Relaxed structures from a DFT study of interstitial H in amorphous Ga2O3

They can include metastable forms and reference structures, such as a clean host or a free molecule. Learned potentials proposed many of the starting structures, and made any amorphous part.

A periodic cell (Ga72HO108, charge +1), relaxed in HSE06:
181
Lattice="12.8193 0 0 0 12.8193 0 0 0 12.8193" pbc="T T T"
O 3.856 7.889 0.12
O 2.671 12.581 0.223
O 10.608 2.366 0.317
Ga 11.495 3.961 0.296
Ga 8.229 9.463 0.332
O 8.115 3.863 0.554
O 5.702 0.085 0.701
Ga 1.576 1.179 0.695
Ga 6.473 1.76 0.669
O 1.806 9.829 0.756
O 8.093 11.264 0.819
Ga 1.882 4.576 0.864
Ga 4.775 6.42 0.932
O 0.499 7.51 0.874
O 10.473 12.345 1.095
Ga 11.509 6.928 1.213
Ga 3.145 11.076 1.218
O 6.566 5.589 1.376
O 0.057 0.436 1.454
O 2.009 2.8 1.475
O 8.512 8.208 1.547
O 11.055 5.197 1.633
Ga 11.16 1.244 1.692
O 3.561 5.4 1.837
Ga 0.424 9.094 1.976
O 5.571 7.798 2.104
O 4.805 10.739 2.094
Ga 7.294 7.098 2.152
Ga 7.325 4.029 2.283
Ga 9.006 12.145 2.28
O 6.61 2.318 2.386
O 12.012 2.87 2.522
O 11.526 8.244 2.461
O 1.039 4.983 2.562
Ga 5.544 12.41 2.605
O 12.394 10.58 2.662
O 4.33 1.023 2.885
O 2.325 11.543 2.881
O 9.734 0.966 2.99
Ga 0.513 12.18 2.962
Ga 1.051 2.964 3.094
Ga 5.313 9.307 3.112
O 1.631 8.294 3.173
O 7.291 12.286 3.195
Ga 10.795 4.045 3.339
O 8.865 4.055 3.329
O 1.568 1.104 3.504
Ga 1.462 6.463 3.545
O 9.421 10.79 3.503
Ga 5.128 2.548 3.604
O 5.801 4.373 3.625
Ga 4.093 5.088 3.591
Ga 10.841 9.56 3.574
O 7.724 6.641 3.884
Ga 3.122 0.046 4.037
O 6.916 9.446 4.041
O 3.456 3.419 4.162
O 12.386 0.018 4.484
O 3.024 6.235 4.544
O 4.157 9.032 4.476
Ga 7.812 11.018 4.513
Ga 2.295 9.284 4.553
O 4.805 12.07 4.552
Ga 8.674 5.274 4.694
O 10.553 5.452 4.67
O 9.852 8.239 4.734
Ga 9.627 1.384 4.782
O 10.857 2.783 4.926
Ga 8.023 8.178 4.876
O 0.934 3.1 4.99
O 0.493 6.731 5.147
O 1.554 10.733 5.227
Ga 0.757 1.198 5.319
O 5.74 2.058 5.3
O 11.578 10 5.268
Ga 5.801 0.28 5.678
Ga 11.581 11.775 5.733
O 2.434 0.51 5.816
Ga 2.587 3.452 5.792
O 9.959 12.656 5.811
O 8.349 2.103 5.911
Ga 11.694 6.262 5.861
O 7.334 12.129 5.947
O 7.636 4.885 6.119
O 8.476 9.865 6.179
Ga 6.664 3.274 6.349
O 2.512 8.43 6.281
Ga 4.367 8.63 6.269
Ga 1.978 6.653 6.359
Ga 10.335 9.127 6.351
Ga 11.606 3.171 6.538
O 7.307 7.597 6.519
O 12.374 4.797 6.813
O 2.446 4.945 6.906
O 12.738 1.764 6.979
O 5.524 9.84 6.992
Ga 1.422 10.796 7.004
O 5.302 4.459 7.096
Ga 6.38 6.027 7.086
O 10.929 7.444 7.135
Ga 8.81 11.819 7.184
O 12.76 11.937 7.175
O 3.262 2.568 7.274
O 4.816 7.181 7.306
O 5.015 0.244 7.402
Ga 3.153 0.686 7.527
Ga 7.254 9.23 7.473
O 10.353 10.648 7.544
Ga 8.862 2.091 7.688
O 2.994 11.382 7.819
O 10.349 3.131 7.936
Ga 5.505 11.424 7.963
O 7.24 2.812 8.099
O 1.04 6.815 8.073
Ga 3.696 4.151 8.272
O 9.133 0.408 8.392
Ga 0.603 5.032 8.394
O 0.568 9.854 8.442
O 7.339 11.102 8.387
Ga 11.862 10.971 8.638
Ga 0.167 1.143 8.701
O 6.788 5.824 8.927
Ga 11.003 6.842 8.922
O 1.969 0.794 9.036
O 2.958 8.668 9.024
Ga 4.279 7.387 9.076
O 11.744 5.188 9.306
Ga 1.037 8.237 9.284
O 7.612 8.81 9.262
O 1.748 4.019 9.357
Ga 6.657 3.983 9.362
Ga 3.184 10.433 9.388
O 3.655 5.736 9.455
H 9.937 9.905 9.486
O 11.848 12.683 9.484
O 5.002 10.738 9.623
O 4.899 3.411 9.652
O 12.466 2.546 9.84
Ga 10.914 3.562 9.752
O 9.424 6.853 9.83
Ga 10.171 0.496 9.929
O 10.781 10.044 9.921
O 12.133 7.838 9.978
Ga 7.338 7.161 10.106
Ga 6.853 10.307 10.157
O 9.75 2.204 10.385
O 5.415 7.91 10.396
O 2.047 11.274 10.598
Ga 2.365 0.258 10.859
O 4.204 0.643 10.921
Ga 1.116 3.177 10.933
O 7.631 3.857 10.873
O 1.546 8.565 11.143
O 6.76 11.954 11.062
Ga 4.489 2.46 11.181
Ga 3.582 5.142 11.178
Ga 11.209 8.773 11.323
O 9.691 12.204 11.273
Ga 9.579 6.095 11.511
O 2.976 3.434 11.601
O 10.344 4.413 11.569
O 1.238 1.423 11.68
O 7.779 6.442 11.778
Ga 5.018 8.912 11.946
O 6.845 9.368 11.899
Ga 1.244 10.239 11.87
Ga 5.102 12.146 11.939
Ga 9.017 2.837 12.043
O 5.127 5.591 12.075
O 12.26 10.275 12.057
Ga 8.109 12.402 12.197
Ga 6.82 4.769 12.315
O 2.272 5.82 12.308
O 10.821 7.186 12.345
O 9.841 9.662 12.317
O 4.226 10.563 12.258
O 5.596 2.971 12.501
O 0.372 4.043 12.466
Ga 10.756 11.263 12.504
O 8.032 1.318 12.628
Ga 2.011 7.598 12.632

A periodic cell (Ga72HO108, charge -1), relaxed in r2SCAN:
181
Lattice="12.8193 0 0 0 12.8193 0 0 0 12.8193" pbc="T T T"
O 3.877 7.953 0.012
Ga 8.349 9.332 0.192
O 11.691 9.498 0.236
O 10.643 2.426 0.349
Ga 11.504 4.038 0.285
O 2.674 12.62 0.285
O 5.794 0.007 0.547
O 8.146 3.842 0.508
Ga 6.563 1.675 0.569
O 1.809 9.709 0.627
Ga 12.015 11.49 0.577
Ga 1.615 1.242 0.743
O 8.317 11.099 0.779
Ga 1.856 4.751 0.86
Ga 4.777 6.511 0.867
O 0.49 7.332 0.947
Ga 3.192 10.969 0.994
O 10.485 12.462 1.004
Ga 11.437 7.002 1.177
O 6.591 5.581 1.339
O 0.058 0.482 1.489
O 2.011 2.898 1.483
O 8.673 8.159 1.507
O 11.037 5.234 1.648
Ga 11.14 1.322 1.75
O 3.575 5.471 1.791
Ga 0.269 9.085 1.767
O 4.852 10.707 2.026
Ga 7.364 7.091 2.072
O 5.633 7.804 2.083
Ga 7.336 4.005 2.23
Ga 9.097 12.059 2.245
O 6.645 2.279 2.307
O 12.479 10.784 2.393
Ga 5.624 12.375 2.409
O 12.047 2.905 2.554
O 1.077 5.055 2.624
O 11.555 8.171 2.634
O 4.41 0.964 2.817
O 2.464 11.359 2.862
O 9.748 0.917 3.029
Ga 0.66 12.224 3.05
Ga 1.096 3.088 3.095
O 1.583 8.434 3.065
Ga 5.354 9.317 3.083
O 7.338 12.226 3.107
O 8.865 4.049 3.305
Ga 10.802 4.081 3.325
O 1.693 1.007 3.442
Ga 5.161 2.517 3.544
Ga 1.465 6.635 3.528
O 9.437 10.73 3.524
O 5.798 4.341 3.571
Ga 4.084 5.119 3.553
Ga 10.64 9.325 3.686
O 7.711 6.638 3.834
Ga 3.247 0.028 4.023
O 3.458 3.432 4.115
O 6.918 9.455 4.074
Ga 2.382 9.749 4.05
O 4.123 9.15 4.431
O 12.398 0.097 4.463
O 3.053 6.328 4.511
Ga 7.817 11.04 4.515
O 4.842 12.01 4.577
Ga 8.654 5.268 4.673
O 10.546 5.453 4.661
Ga 9.663 1.337 4.816
O 10.872 2.765 4.927
Ga 7.929 8.132 4.914
O 9.757 8.135 4.86
O 0.985 3.06 4.96
O 1.399 10.823 5.069
O 0.512 6.818 5.163
Ga 0.839 1.182 5.345
O 5.72 2.006 5.268
O 11.488 9.947 5.268
Ga 5.795 0.223 5.734
Ga 11.665 11.741 5.663
O 2.53 0.524 5.782
Ga 2.633 3.498 5.783
Ga 11.713 6.272 5.833
O 10.011 12.572 5.832
O 8.355 2.116 5.858
O 7.377 12.129 5.959
O 7.559 4.91 6.068
Ga 6.599 3.287 6.29
Ga 4.262 8.84 6.27
O 8.5 9.863 6.253
Ga 2.017 6.821 6.376
O 2.427 8.673 6.364
Ga 11.638 3.158 6.528
O 7.146 7.611 6.505
Ga 10.319 9.113 6.498
O 12.387 4.8 6.771
O 2.382 5.013 6.88
Ga 1.443 10.521 6.857
O 0.012 1.798 6.987
O 5.179 4.454 6.963
Ga 6.203 6.038 7.02
O 10.902 7.388 7.124
O 0.008 11.838 7.077
O 4.617 7.238 7.197
O 5.487 9.901 7.152
Ga 8.872 11.75 7.235
O 3.238 2.558 7.256
O 5.057 0.202 7.471
Ga 3.162 0.6 7.545
Ga 7.219 9.227 7.519
Ga 8.849 2.129 7.637
O 2.896 11.339 7.726
O 10.363 10.529 7.813
O 10.369 3.137 7.918
O 7.206 2.831 8.03
O 1.057 6.871 8.126
Ga 5.652 11.463 8.237
O 9.076 0.446 8.333
Ga 3.616 4.124 8.303
Ga 0.66 5.064 8.326
O 0.519 9.751 8.315
O 7.472 11.017 8.482
Ga 11.989 11.031 8.634
Ga 0.286 1.254 8.74
O 6.629 5.78 8.847
Ga 10.881 6.757 8.899
Ga 4.171 7.447 9.007
O 2.061 0.83 9.092
O 7.731 8.637 9.189
O 11.851 0.018 9.264
O 1.779 3.996 9.304
Ga 6.629 3.963 9.334
O 11.824 5.199 9.298
O 2.879 8.715 9.265
O 3.639 5.759 9.417
Ga 0.857 8.274 9.367
Ga 3.081 10.533 9.387
O 4.877 3.382 9.617
Ga 10.944 3.596 9.743
O 9.277 6.428 9.669
Ga 10.181 0.535 9.834
O 4.821 11.06 9.797
O 12.508 2.6 9.902
O 11.795 7.99 9.859
Ga 7.244 7.065 10.048
O 9.766 2.231 10.347
O 5.411 7.907 10.26
Ga 7.768 10.116 10.362
O 11.784 10.497 10.496
O 1.946 11.324 10.606
O 7.62 3.835 10.832
H 11.096 11.161 10.834
Ga 2.446 0.228 10.997
O 4.282 0.682 10.978
Ga 1.163 3.231 10.959
O 9.861 12.069 11.024
O 7.104 11.768 11.066
Ga 4.477 2.508 11.204
Ga 3.544 5.281 11.176
O 1.092 8.718 11.191
Ga 11.082 8.825 11.403
O 9.274 9.427 11.377
Ga 9.495 6.031 11.454
O 2.997 3.553 11.622
O 10.365 4.395 11.554
Ga 5.334 12.012 11.642
O 1.329 1.496 11.721
O 7.708 6.414 11.746
Ga 5.029 8.951 11.784
Ga 0.706 10.536 11.811
O 6.826 9.242 11.942
Ga 9.072 2.813 12.024
O 5.126 5.613 12.048
O 4.276 10.598 12.232
Ga 8.521 12.301 12.203
Ga 6.794 4.725 12.293
O 2.238 6.003 12.265
O 10.664 7.143 12.327
O 5.649 2.968 12.505
O 0.392 4.133 12.473
O 8.162 1.234 12.581
Ga 1.937 7.85 12.613

A periodic cell (Ga72HO108, charge -1), relaxed in HSE06:
181
Lattice="12.8193 0 0 0 12.8193 0 0 0 12.8193" pbc="T T T"
O 3.88 7.942 0.004
Ga 8.34 9.35 0.189
O 11.697 9.496 0.226
Ga 11.5 4.048 0.276
O 2.672 12.621 0.295
O 10.634 2.443 0.359
O 5.797 0.014 0.543
O 8.131 3.841 0.502
Ga 6.565 1.682 0.566
O 1.821 9.703 0.635
Ga 12.018 11.485 0.576
Ga 1.614 1.242 0.738
O 8.327 11.117 0.767
Ga 1.855 4.749 0.866
Ga 4.776 6.505 0.871
O 0.487 7.343 0.942
Ga 3.191 10.972 0.996
O 10.499 12.462 1.015
Ga 11.441 7.012 1.169
O 6.596 5.596 1.339
O 0.06 0.499 1.492
O 1.996 2.899 1.485
O 8.642 8.177 1.502
O 11.052 5.242 1.642
Ga 11.137 1.326 1.745
O 3.579 5.465 1.792
Ga 0.272 9.088 1.767
O 4.841 10.715 2.038
Ga 7.349 7.106 2.081
O 5.617 7.809 2.092
Ga 7.328 4.014 2.224
Ga 9.104 12.06 2.241
O 6.644 2.288 2.298
O 12.501 10.792 2.376
Ga 5.627 12.38 2.4
O 12.034 2.913 2.564
O 1.085 5.059 2.625
O 11.54 8.188 2.616
O 4.425 0.966 2.828
O 2.461 11.359 2.879
O 9.757 0.912 3.032
Ga 0.665 12.234 3.038
Ga 1.074 3.093 3.089
O 1.571 8.428 3.075
Ga 5.342 9.321 3.092
O 7.338 12.222 3.092
O 8.863 4.074 3.292
Ga 10.791 4.091 3.321
O 1.701 1.003 3.444
Ga 4.085 5.112 3.548
Ga 1.474 6.631 3.542
O 9.424 10.722 3.513
Ga 5.176 2.518 3.553
O 5.8 4.343 3.554
Ga 10.619 9.313 3.686
O 7.712 6.654 3.836
Ga 3.255 0.028 4.02
Ga 2.374 9.747 4.048
O 3.485 3.434 4.135
O 6.907 9.459 4.08
O 4.112 9.153 4.439
O 12.419 0.084 4.467
O 3.059 6.318 4.506
Ga 7.809 11.043 4.499
O 4.847 12.02 4.58
Ga 8.648 5.279 4.666
O 10.541 5.449 4.669
Ga 9.675 1.333 4.817
O 10.872 2.767 4.931
Ga 7.919 8.142 4.924
O 9.745 8.133 4.863
O 1.003 3.053 4.951
O 1.392 10.789 5.088
O 0.51 6.799 5.171
Ga 0.852 1.18 5.336
O 5.744 2.007 5.271
O 11.468 9.946 5.257
Ga 5.803 0.223 5.735
Ga 11.671 11.732 5.658
O 2.534 0.516 5.781
Ga 2.638 3.505 5.785
Ga 11.713 6.257 5.843
O 10.021 12.568 5.828
O 8.369 2.111 5.856
O 7.386 12.125 5.947
O 7.552 4.912 6.056
Ga 6.601 3.292 6.297
Ga 4.261 8.827 6.275
O 8.495 9.852 6.256
Ga 2 6.815 6.391
O 2.435 8.648 6.388
Ga 11.643 3.146 6.529
O 7.143 7.611 6.509
Ga 10.314 9.11 6.492
O 12.39 4.788 6.778
O 2.391 5.016 6.881
Ga 1.444 10.517 6.871
O 0.021 1.791 6.978
O 5.189 4.453 6.978
Ga 6.209 6.037 7.03
O 10.906 7.387 7.122
O 0 11.82 7.079
O 4.636 7.24 7.215
O 5.482 9.895 7.154
Ga 8.872 11.747 7.227
O 3.233 2.561 7.256
O 5.054 0.19 7.464
Ga 3.164 0.6 7.539
Ga 7.214 9.228 7.52
Ga 8.854 2.123 7.629
O 2.892 11.335 7.735
O 10.361 10.524 7.802
O 10.379 3.118 7.92
O 7.221 2.838 8.026
O 1.051 6.865 8.14
Ga 5.646 11.455 8.236
O 9.079 0.443 8.326
Ga 3.616 4.124 8.306
Ga 0.651 5.063 8.338
O 0.52 9.751 8.326
O 7.467 11.017 8.475
Ga 11.98 11.026 8.631
Ga 0.285 1.249 8.732
O 6.643 5.774 8.849
Ga 10.885 6.768 8.901
Ga 4.169 7.442 9.015
O 2.058 0.822 9.082
O 11.845 0.019 9.249
O 7.709 8.641 9.192
O 1.777 4.007 9.309
Ga 6.63 3.958 9.331
O 11.808 5.198 9.29
O 2.88 8.712 9.271
O 3.647 5.754 9.429
Ga 0.859 8.277 9.374
Ga 3.082 10.529 9.389
O 4.881 3.374 9.611
Ga 10.949 3.588 9.741
O 9.283 6.454 9.671
Ga 10.18 0.537 9.827
O 4.817 11.06 9.796
O 12.519 2.602 9.889
O 11.801 7.989 9.873
Ga 7.237 7.066 10.047
O 5.405 7.901 10.267
O 9.782 2.231 10.354
Ga 7.756 10.112 10.365
O 11.774 10.501 10.489
O 1.959 11.323 10.614
O 7.616 3.83 10.829
H 11.097 11.164 10.826
Ga 2.445 0.229 10.987
O 4.276 0.681 10.983
Ga 1.166 3.23 10.959
O 9.861 12.084 11.025
O 7.097 11.764 11.063
Ga 4.479 2.506 11.196
Ga 3.543 5.278 11.186
O 1.105 8.721 11.195
Ga 9.494 6.037 11.447
Ga 11.072 8.834 11.403
O 9.266 9.442 11.376
O 3.001 3.548 11.611
O 10.363 4.403 11.551
Ga 5.33 12.013 11.644
O 1.339 1.496 11.717
O 7.707 6.403 11.731
Ga 5.029 8.949 11.787
Ga 0.717 10.532 11.814
O 6.822 9.245 11.94
Ga 9.068 2.817 12.022
O 5.123 5.601 12.059
O 4.287 10.597 12.241
Ga 8.511 12.31 12.187
Ga 6.792 4.724 12.285
O 2.24 5.998 12.279
O 10.647 7.152 12.331
O 5.651 2.96 12.491
O 0.392 4.128 12.471
O 8.159 1.239 12.573
Ga 1.94 7.849 12.618

A periodic cell (Ga72HO108, charge -1), relaxed in r2SCAN:
181
Lattice="12.8193 0 0 0 12.8193 0 0 0 12.8193" pbc="T T T"
O 3.86 7.94 0.131
Ga 8.329 9.363 0.121
O 12.083 9.702 0.083
O 10.655 2.288 0.294
Ga 11.532 3.895 0.327
O 8.073 3.801 0.517
O 3.026 12.633 0.49
Ga 6.505 1.78 0.618
O 1.757 9.818 0.63
O 5.838 0.055 0.678
Ga 1.784 1.141 0.725
O 8.196 11.123 0.726
Ga 1.873 4.655 0.869
Ga 4.795 6.471 0.923
O 10.555 12.237 0.856
O 0.513 7.347 0.998
Ga 3.193 10.925 1.135
O 0.199 0.325 1.405
O 6.587 5.575 1.382
Ga 11.532 6.817 1.373
O 8.623 8.16 1.398
O 2.071 2.843 1.465
Ga 11.272 1.092 1.569
O 11.042 5.083 1.709
O 3.585 5.448 1.823
Ga 0.236 9.153 1.784
Ga 7.381 7.104 2.07
O 5.65 7.806 2.099
O 4.859 10.703 2.096
Ga 9.145 12.002 2.146
O 6.562 2.357 2.343
Ga 7.331 4.037 2.278
O 12.082 2.786 2.455
O 11.495 8.21 2.548
Ga 5.615 12.391 2.549
O 1.056 5.032 2.59
O 9.916 0.779 2.941
O 4.373 1.001 2.864
O 12.444 10.572 2.858
Ga 1.094 2.979 3.047
O 2.392 11.333 2.954
Ga 0.553 12.184 3.025
O 1.573 8.426 3.081
Ga 5.381 9.302 3.141
O 7.394 12.236 3.066
Ga 10.833 3.929 3.339
O 8.881 3.988 3.3
O 1.644 1.015 3.454
Ga 1.459 6.61 3.513
O 9.507 10.738 3.493
Ga 5.105 2.562 3.58
Ga 4.116 5.163 3.575
O 5.823 4.397 3.682
Ga 10.957 9.555 3.747
O 7.863 6.661 3.799
Ga 3.217 0.025 4.03
O 3.441 3.478 4.071
O 6.996 9.434 4.058
Ga 2.316 9.728 4.125
O 4.073 9.056 4.395
O 3.014 6.293 4.525
Ga 7.894 11.039 4.451
O 4.904 12.046 4.524
O 12.456 0.045 4.572
Ga 8.701 5.232 4.646
O 10.571 5.391 4.648
Ga 9.743 1.232 4.748
O 10.938 2.692 4.876
O 0.962 3.108 4.921
Ga 8.121 8.159 4.865
O 9.944 8.254 4.873
O 0.442 6.807 5.14
Ga 0.871 1.223 5.342
O 5.716 2.052 5.282
O 1.598 10.835 5.306
O 11.615 10.03 5.483
Ga 5.895 0.26 5.68
O 8.408 2.084 5.711
Ga 2.561 3.692 5.69
O 2.577 0.568 5.767
Ga 11.648 6.269 5.849
O 7.462 12.179 5.842
Ga 11.769 11.814 5.911
O 10.09 12.608 5.959
O 7.63 4.934 6.065
Ga 6.532 3.404 6.243
Ga 4.243 8.693 6.208
O 8.573 9.95 6.278
Ga 1.849 6.834 6.421
Ga 11.622 3.108 6.524
O 7.321 7.644 6.471
O 2.432 8.576 6.471
Ga 10.369 9.161 6.576
O 12.333 4.775 6.787
O 5.503 9.883 6.789
O 2.35 5.101 6.893
O 0.025 1.788 6.976
O 5.222 4.607 6.953
Ga 6.361 6.115 7.048
O 3.341 2.782 7.088
Ga 1.537 10.55 7.071
O 10.864 7.374 7.178
Ga 8.796 11.755 7.238
O 4.804 7.291 7.3
O 0.151 11.906 7.327
O 5.038 0.221 7.368
Ga 3.316 0.965 7.408
Ga 7.197 9.286 7.438
Ga 8.791 2.097 7.497
O 7.204 2.91 7.934
O 10.332 3.053 7.89
O 3.118 11.13 7.932
Ga 5.17 11.3 7.942
O 10.383 10.498 7.959
O 0.864 6.839 8.128
O 8.695 0.46 8.332
Ga 3.643 4.235 8.251
O 7.182 11.085 8.326
Ga 0.544 5.012 8.369
O 0.58 9.806 8.529
Ga 0.158 1.031 8.709
O 2.177 1.008 8.818
O 11.343 0.082 8.926
O 6.728 5.826 8.882
Ga 10.868 6.796 8.95
Ga 11.948 11.083 8.857
Ga 4.282 7.4 9.072
O 7.523 8.768 9.203
O 1.739 4.038 9.315
Ga 6.639 3.978 9.304
O 11.698 5.169 9.335
O 2.856 8.511 9.348
O 3.669 5.735 9.437
Ga 0.882 8.199 9.383
O 4.879 3.354 9.529
Ga 3.129 10.292 9.591
O 4.977 10.494 9.627
Ga 10.914 3.486 9.726
Ga 9.835 0.505 9.788
O 12.495 2.528 9.865
O 9.301 6.66 9.851
O 11.803 8.055 9.915
H 0.518 12.804 10.007
Ga 7.313 7.144 10.1
Ga 6.851 10.354 10.094
O 9.674 2.219 10.361
Ga 2.128 0.244 10.537
O 5.403 7.776 10.451
O 7.609 3.875 10.817
O 12.085 10.926 10.786
O 2.133 11.199 10.826
O 4.051 0.62 10.856
Ga 1.136 3.171 10.936
Ga 4.406 2.425 11.074
O 6.585 11.974 11.055
O 9.46 12.12 11.086
Ga 3.556 5.219 11.186
O 1.135 8.497 11.24
O 2.982 3.508 11.557
O 10.337 4.338 11.623
Ga 9.495 5.978 11.563
Ga 11.279 8.53 11.615
O 1.419 1.455 11.749
O 7.717 6.427 11.822
O 6.87 9.348 11.809
O 9.749 9.577 11.774
Ga 0.789 10.269 11.787
Ga 5.054 8.912 11.902
Ga 4.904 12.234 12.002
Ga 9.055 2.785 12.053
O 5.107 5.575 12.105
Ga 10.757 11.184 12.149
Ga 7.965 12.342 12.177
Ga 6.774 4.72 12.276
O 2.262 5.916 12.308
O 4.27 10.529 12.304
O 5.575 2.901 12.385
O 0.391 4.076 12.47
O 10.785 6.976 12.486
O 8.087 1.265 12.649
Ga 1.978 7.717 12.7

A periodic cell (Ga72HO108, charge -1), relaxed in HSE06:
181
Lattice="12.8193 0 0 0 12.8193 0 0 0 12.8193" pbc="T T T"
O 3.863 7.931 0.119
Ga 8.319 9.382 0.115
O 12.091 9.703 0.075
O 10.645 2.307 0.305
Ga 11.523 3.909 0.321
O 8.062 3.807 0.51
O 2.999 12.635 0.503
Ga 6.5 1.783 0.612
O 1.759 9.82 0.633
O 5.822 0.065 0.674
Ga 1.768 1.145 0.725
O 8.2 11.142 0.712
O 10.554 12.245 0.848
Ga 1.867 4.657 0.882
Ga 4.795 6.467 0.923
O 0.509 7.357 0.989
Ga 3.188 10.934 1.133
O 0.186 0.346 1.423
O 6.592 5.591 1.378
Ga 11.533 6.827 1.366
O 8.586 8.179 1.388
O 2.05 2.845 1.47
Ga 11.261 1.102 1.569
O 11.058 5.094 1.708
O 3.59 5.44 1.817
Ga 0.237 9.154 1.783
Ga 7.365 7.119 2.079
O 5.632 7.807 2.113
O 4.846 10.708 2.106
Ga 9.148 12.003 2.14
O 6.562 2.365 2.332
Ga 7.325 4.045 2.269
O 12.068 2.796 2.469
O 11.488 8.219 2.537
Ga 5.611 12.394 2.541
O 1.065 5.038 2.598
O 9.921 0.772 2.943
O 4.383 1.009 2.871
O 12.445 10.573 2.851
Ga 1.074 2.974 3.048
O 2.387 11.337 2.967
Ga 0.551 12.186 3.026
O 1.562 8.42 3.09
Ga 5.367 9.306 3.148
O 7.389 12.233 3.05
Ga 10.824 3.939 3.342
O 8.878 4.013 3.289
O 1.643 1.016 3.457
Ga 1.47 6.608 3.532
O 9.498 10.736 3.482
Ga 5.121 2.565 3.586
Ga 4.116 5.156 3.565
O 5.824 4.4 3.661
Ga 10.949 9.557 3.739
O 7.865 6.677 3.8
Ga 3.22 0.034 4.022
O 3.465 3.478 4.09
O 6.985 9.44 4.064
Ga 2.311 9.729 4.12
O 4.064 9.064 4.406
Ga 7.886 11.044 4.433
O 3.029 6.289 4.516
O 4.907 12.059 4.516
O 12.469 0.038 4.58
Ga 8.693 5.244 4.64
Ga 9.76 1.227 4.75
O 10.564 5.388 4.662
O 10.939 2.695 4.881
O 0.979 3.1 4.921
Ga 8.112 8.17 4.871
O 9.931 8.266 4.871
O 0.447 6.786 5.154
Ga 0.881 1.218 5.341
O 5.739 2.053 5.283
O 1.58 10.8 5.316
O 11.601 10.03 5.47
Ga 5.898 0.259 5.678
O 8.426 2.071 5.709
Ga 2.569 3.694 5.692
O 2.58 0.561 5.763
O 7.462 12.171 5.832
Ga 11.653 6.25 5.861
Ga 11.775 11.804 5.91
O 7.617 4.936 6.05
O 10.097 12.598 5.95
Ga 4.238 8.68 6.214
Ga 6.531 3.406 6.255
O 8.571 9.945 6.291
Ga 1.84 6.825 6.442
Ga 11.63 3.095 6.527
O 7.315 7.646 6.469
O 2.438 8.552 6.49
Ga 10.368 9.16 6.568
O 12.339 4.76 6.798
O 5.492 9.87 6.802
O 2.367 5.101 6.892
O 0.032 1.777 6.973
O 5.231 4.602 6.971
O 3.336 2.78 7.094
Ga 6.364 6.114 7.054
Ga 1.535 10.542 7.078
O 10.87 7.372 7.175
Ga 8.799 11.747 7.225
O 4.812 7.288 7.309
O 0.146 11.888 7.329
O 5.029 0.209 7.356
Ga 3.314 0.965 7.402
Ga 7.192 9.287 7.438
Ga 8.797 2.089 7.489
O 7.22 2.913 7.932
O 10.339 3.035 7.888
O 10.394 10.495 7.949
O 3.117 11.113 7.929
Ga 5.165 11.294 7.94
O 0.862 6.827 8.145
O 8.715 0.451 8.322
Ga 3.647 4.235 8.254
O 7.172 11.084 8.323
Ga 0.532 5.008 8.387
O 0.584 9.8 8.535
Ga 0.168 1.031 8.712
O 2.181 0.987 8.815
O 11.359 0.081 8.934
O 6.742 5.821 8.88
Ga 10.87 6.804 8.95
Ga 11.952 11.08 8.857
Ga 4.279 7.391 9.076
O 7.513 8.77 9.2
O 1.734 4.047 9.325
Ga 6.64 3.974 9.3
O 11.678 5.166 9.327
O 3.679 5.726 9.45
Ga 0.887 8.197 9.389
O 2.86 8.507 9.351
O 4.886 3.346 9.525
Ga 3.124 10.288 9.587
O 4.969 10.511 9.633
Ga 10.917 3.478 9.717
Ga 9.848 0.509 9.779
O 12.504 2.534 9.855
O 9.307 6.678 9.851
O 11.812 8.043 9.93
H 0.519 12.796 10.015
Ga 7.311 7.146 10.093
Ga 6.84 10.351 10.087
O 9.688 2.219 10.366
O 5.404 7.783 10.445
Ga 2.135 0.241 10.543
O 7.606 3.869 10.813
O 12.089 10.919 10.785
O 2.135 11.196 10.823
O 4.053 0.619 10.871
Ga 1.137 3.172 10.943
Ga 4.41 2.424 11.071
O 6.6 11.97 11.054
O 9.477 12.134 11.083
Ga 3.554 5.212 11.197
O 1.152 8.495 11.24
O 2.986 3.5 11.548
O 10.331 4.347 11.624
Ga 9.495 5.985 11.555
Ga 11.273 8.537 11.618
O 1.42 1.455 11.746
O 7.717 6.419 11.803
O 6.862 9.354 11.803
O 9.752 9.591 11.784
Ga 0.796 10.261 11.785
Ga 5.05 8.913 11.898
Ga 9.049 2.795 12.049
Ga 4.925 12.225 11.989
O 5.107 5.57 12.108
Ga 10.765 11.19 12.145
Ga 7.984 12.355 12.161
Ga 6.773 4.721 12.267
O 2.264 5.907 12.32
O 4.278 10.534 12.312
O 5.578 2.9 12.376
O 0.386 4.073 12.473
O 10.771 6.989 12.489
O 8.077 1.275 12.634
Ga 1.978 7.71 12.7
